Relaxed structures: AlP/AlAs0.3125P0.6875 on AlP(110)

Each layer is strained to the substrate's lattice, and an alloy is one quasirandom cell.

Bulk AlAs0.3125P0.6875, strained in its (110) plane (16 Al, 5 As and 11 P atoms), relaxed in r2SCAN+rVV10:
32
Lattice="7.7259 0 0 0 10.926 0 0 0 7.8712" pbc="T T T"
Al 3.86 5.517 0.935
Al 0.006 10.895 0.937
As 1.928 4.085 0.97
As 5.798 4.089 0.969
Al 0.003 5.545 0.983
P 1.933 9.553 0.97
P 5.792 9.553 0.97
Al 3.857 10.92 0.981
As 0.009 1.322 2.957
P 3.853 1.319 2.958
Al 1.973 2.738 2.994
Al 5.752 2.702 2.954
P 0.007 6.856 2.96
As 3.858 6.855 2.96
Al 1.892 8.259 2.952
Al 5.835 8.25 2.957
P 1.929 4.091 4.935
As 5.797 4.092 4.934
Al 0.04 5.509 4.922
P 1.933 9.552 4.934
P 5.792 9.552 4.933
Al 3.863 10.912 4.922
Al 3.822 5.481 4.968
Al 0 10.886 4.966
Al 1.928 2.693 6.847
P 0.009 1.325 6.881
P 3.854 1.321 6.881
Al 5.798 2.657 6.885
P 0.006 6.857 6.88
P 3.857 6.861 6.878
Al 1.934 8.215 6.887
Al 5.792 8.207 6.881

A superlattice of the two layers (64 Al, 10 As and 54 P atoms), relaxed in r2SCAN:
128
Lattice="7.7258 0 0 0 10.926 0 0 0 31.1941" pbc="T T T"
P 1.931 4.091 0.946
Al 0.001 5.457 0.938
P 5.794 9.553 0.942
Al 3.86 10.917 0.947
P 5.794 4.092 0.965
Al 3.862 5.455 0.959
P 1.931 9.553 0.957
Al 0.003 10.914 0.968
P 3.864 1.36 2.879
P 7.725 1.361 2.891
Al 1.931 2.726 2.88
Al 5.795 2.728 2.893
P 3.864 6.822 2.888
P 7.725 6.821 2.876
Al 1.932 8.184 2.884
Al 5.794 8.188 2.878
P 1.931 4.091 4.813
P 5.794 4.093 4.822
Al 0 5.458 4.813
Al 3.863 5.457 4.819
P 1.931 9.553 4.815
P 5.794 9.553 4.812
Al 0 10.919 4.818
Al 3.863 10.92 4.813
P 0 1.359 6.748
P 3.863 1.358 6.748
Al 1.931 2.725 6.745
Al 5.794 2.724 6.748
P 0 6.824 6.748
P 3.863 6.825 6.748
Al 1.932 8.19 6.748
Al 5.794 8.19 6.747
P 1.931 4.093 8.675
P 5.794 4.093 8.675
Al 0 5.459 8.682
Al 3.863 5.457 8.676
P 1.931 9.553 8.682
P 5.794 9.553 8.682
Al 0 10.92 8.678
Al 3.863 10.921 8.683
P 0 1.364 10.604
P 3.863 1.363 10.616
Al 1.931 2.731 10.608
Al 5.795 2.729 10.604
P 0 6.819 10.621
P 3.863 6.82 10.609
Al 1.932 8.185 10.613
Al 5.794 8.185 10.614
P 1.931 4.093 12.542
P 5.795 4.094 12.533
Al 3.863 5.459 12.542
P 1.932 9.555 12.54
P 5.794 9.555 12.543
Al 0 10.913 12.524
Al 3.863 10.915 12.545
Al 0 5.462 12.563
Al 1.93 2.695 14.448
Al 5.796 2.696 14.435
P -0.001 1.338 14.453
P 3.864 1.336 14.488
P -0.001 6.852 14.491
P 3.864 6.855 14.454
Al 1.933 8.21 14.484
Al 5.793 8.214 14.491
As 1.929 4.091 16.442
As 5.798 4.093 16.421
Al 3.862 5.524 16.393
P 1.933 9.56 16.43
P 5.793 9.56 16.445
Al 0.003 10.907 16.387
Al 3.86 0.003 16.451
Al 0.002 5.549 16.462
As 0.01 1.327 18.415
P 3.853 1.324 18.428
Al 5.752 2.705 18.409
P 0.008 6.864 18.433
As 3.857 6.861 18.42
Al 1.892 8.269 18.416
Al 5.835 8.256 18.428
Al 1.974 2.743 18.463
P 1.929 4.096 20.402
As 5.798 4.096 20.392
Al 0.041 5.513 20.389
Al 3.823 5.487 20.43
P 1.934 9.559 20.399
P 5.793 9.559 20.401
Al 0 10.894 20.428
Al 3.863 10.918 20.39
P 0.009 1.332 22.345
P 3.855 1.33 22.345
Al 1.929 2.7 22.314
Al 5.797 2.665 22.348
P 0.006 6.861 22.343
P 3.857 6.865 22.342
Al 5.792 8.212 22.346
Al 1.934 8.22 22.35
Al 3.857 0 24.313
As 1.928 4.089 24.31
As 5.798 4.093 24.309
Al 0.003 5.549 24.315
Al 3.86 5.523 24.273
P 1.933 9.56 24.302
P 5.792 9.56 24.302
Al 0.005 10.902 24.273
As 0.008 1.324 26.3
P 3.853 1.322 26.289
Al 1.973 2.739 26.333
Al 5.751 2.704 26.296
P 0.006 6.866 26.285
As 3.858 6.864 26.297
Al 1.892 8.269 26.285
Al 5.835 8.26 26.289
Al 0.041 5.511 28.236
P 1.929 4.095 28.271
As 5.797 4.095 28.278
Al 3.822 5.486 28.303
P 1.933 9.558 28.272
P 5.793 9.557 28.268
Al -0.001 10.9 28.319
Al 3.863 10.923 28.255
P 0.009 1.353 30.237
P 3.854 1.351 30.202
Al 1.93 2.73 30.207
P 0.007 6.833 30.198
P 3.856 6.835 30.233
Al 1.933 8.2 30.212
Al 5.793 8.187 30.199
Al 5.796 2.693 30.258
